Relaxed structures from a DFT study of these cases:
- a layer of atomic O on the Ni-terminated δ-Ni2Si(100) surface; axes b < a < c, 5.7 O atoms/nm²
- subsurface interstitial O under the Ni-terminated δ-Ni2Si(100) surface; axes b < a < c
- inward diffusion of O at the Ni-terminated δ-Ni2Si(100) surface; axes b < a < c
- outward diffusion of O at the Ni-terminated δ-Ni2Si(100) surface; axes b < a < c
- the transition state for diffusion of O into the Ni-terminated δ-Ni2Si(100) surface; axes b < a < c

They can include metastable forms, forms that only their symmetry keeps from distorting, and reference structures, such as a clean host or a free molecule. Many lattices were held, and may come from another functional. Learned potentials proposed many of the starting structures, and made any amorphous part.

A slab (40 Ni, 3 O and 20 Si atoms), relaxed in rev-vdW-DF2 with the first 24 atoms held:
63
Lattice="7.9554 0 0 -3.4654 6.5672 0 0 0 25.6" pbc="T T F"
Ni 0.833 1.489 5.5
Ni -0.9 4.773 5.5
Ni 3.056 2.662 6.145
Ni 1.323 5.945 6.145
Si 6.811 0.446 6.372
Si 5.078 3.729 6.372
Si 2.833 0.446 6.732
Si 1.101 3.729 6.732
Ni -0.922 2.662 6.958
Ni -2.655 5.945 6.958
Ni 4.811 1.489 7.603
Ni 3.078 4.773 7.603
Ni 1.412 1.794 8.006
Ni -0.321 5.078 8.006
Ni 7.145 0.622 8.652
Ni 5.412 3.905 8.652
Si 3.39 2.838 8.878
Si 1.657 6.122 8.878
Si -0.588 2.838 9.238
Si -2.321 6.122 9.238
Ni 3.167 0.622 9.464
Ni 1.434 3.905 9.464
Ni 5.39 1.794 10.109
Ni 3.657 5.078 10.109
Ni -0.921 4.775 10.52
Ni 0.791 1.497 10.573
Ni 3.09 2.618 11.021
Ni 1.292 5.951 11.179
Si 5.054 3.736 11.377
Si 6.811 0.475 11.485
Si 0.937 3.735 11.67
Si 2.81 0.467 11.818
Ni -0.987 2.659 12.037
Ni -2.611 5.932 11.978
Ni 3.164 5.096 12.632
Ni 4.747 1.493 12.683
O 2.194 3.257 12.785
Ni -0.431 5.015 13.115
Ni 1.062 1.523 13.211
Ni 5.272 3.932 13.633
Si 1.485 6.041 13.944
Ni 6.892 0.628 13.962
Si 3.33 2.849 14.064
Si -0.787 2.843 14.317
Si -2.516 6.079 14.406
Ni 3.009 0.624 14.477
Ni 1.152 3.875 14.845
Ni 3.482 4.935 15.14
Ni 5.182 2.002 15.254
Ni 0.629 1.573 15.764
Ni -1.205 4.606 15.784
Ni 2.857 2.653 16.243
Ni 0.973 5.879 16.161
Si 6.466 0.349 16.433
Si 2.535 0.389 16.804
Ni -2.961 5.981 16.866
Si 4.788 3.766 16.982
Si 0.685 3.592 17.06
Ni -1.192 2.421 17.226
Ni 4.519 1.286 17.549
Ni 2.803 4.87 17.548
O 5.237 2.871 18.345
O 1.41 4.065 18.449

A slab (40 Ni, 3 O and 20 Si atoms), relaxed in rev-vdW-DF2 with the first 24 atoms held:
63
Lattice="7.9554 0 0 -3.4654 6.5672 0 0 0 25.6" pbc="T T F"
Ni 0.833 1.489 5.5
Ni -0.9 4.773 5.5
Ni 3.056 2.662 6.145
Ni 1.323 5.945 6.145
Si 6.811 0.446 6.372
Si 5.078 3.729 6.372
Si 2.833 0.446 6.732
Si 1.101 3.729 6.732
Ni -0.922 2.662 6.958
Ni -2.655 5.945 6.958
Ni 4.811 1.489 7.603
Ni 3.078 4.773 7.603
Ni 1.412 1.794 8.006
Ni -0.321 5.078 8.006
Ni 7.145 0.622 8.652
Ni 5.412 3.905 8.652
Si 3.39 2.838 8.878
Si 1.657 6.122 8.878
Si -0.588 2.838 9.238
Si -2.321 6.122 9.238
Ni 3.167 0.622 9.464
Ni 1.434 3.905 9.464
Ni 5.39 1.794 10.109
Ni 3.657 5.078 10.109
Ni 0.828 1.342 10.458
Ni -0.904 4.753 10.603
Ni 3.091 2.661 11.125
Ni 1.332 6.058 11.102
Si 5.011 3.764 11.435
Si 6.793 0.43 11.539
Si 2.806 0.403 11.74
Si 1.165 4.013 11.783
O 0.728 2.44 12.05
Ni -1.17 2.674 12.125
Ni -2.658 5.935 12.148
Ni 3.066 4.761 12.714
Ni 4.709 1.395 12.757
Ni -0.341 5.106 13.194
Ni 1.586 1.471 13.449
Ni 5.364 3.912 13.738
Ni 7.111 0.584 13.872
Si 3.38 2.805 14.068
Si 1.667 6.063 14.112
Si -0.655 2.817 14.4
Si -2.326 6.039 14.529
Ni 1.372 3.832 14.693
Ni 3.23 0.521 14.797
Ni 3.613 4.964 15.207
Ni 5.346 1.926 15.274
Ni 0.802 1.547 15.824
Ni -0.956 4.598 15.847
Ni 3.053 2.628 16.308
Ni 1.22 5.774 16.314
Si 6.672 0.316 16.543
Ni -2.751 5.943 16.915
Si 2.754 0.335 17.021
Si 4.996 3.731 16.994
Si 0.92 3.534 17.062
Ni -1.004 2.417 17.228
Ni 4.739 1.262 17.619
Ni 3.038 4.797 17.653
O 5.447 2.868 18.379
O 1.625 3.964 18.483
